Relaxed crystal structures

LaNiO2(O2) (P-1), relaxed in r2SCAN:
{"group": "P-1", "cell": {"a": 4, "b": 4.037, "c": 5.644, "alpha": 72.61, "beta": 74.09, "gamma": 63.56}, "sites": [["La", "1a", 0, 0, 0], ["Ni", "1h", 0.5, 0.5, 0.5], ["O", "2i", 0.002, 0.1724, 0.5153], ["O", "2i", 0.3844, 0.3843, 0.8344]]}

La3Ir3O11 (Pn-3), relaxed in r2SCAN:
{"group": "Pn-3", "origin": 2, "cell": {"a": 9.501}, "sites": [["La", "4b", 0, 0, 0], ["La", "8e", 0.3863, 0.3863, 0.3863], ["Ir", "12g", 0.0926, 0.75, 0.25], ["O", "8e", 0.1444, 0.1444, 0.1444], ["O", "12f", 0.614, 0.25, 0.25], ["O", "24h", 0.042, 0.0852, 0.747]]}

LaNiO2(O2) (P21/c), relaxed in r2SCAN:
{"group": "P2_1/c", "cell": {"a": 5.319, "b": 10.37, "c": 11.049, "beta": 151.96}, "sites": [["La", "4e", 0.3622, 0.5997, 0.2884], ["Ni", "4e", 0.1612, 0.7574, 0.4423], ["O", "4e", 0.0518, 1.0565, 0.1626], ["O", "4e", 0.5019, 0.791, 0.234], ["O", "4e", -0.1928, 0.7796, 0.1428], ["O", "4e", 0.3832, -0.0532, 0.5713]]}
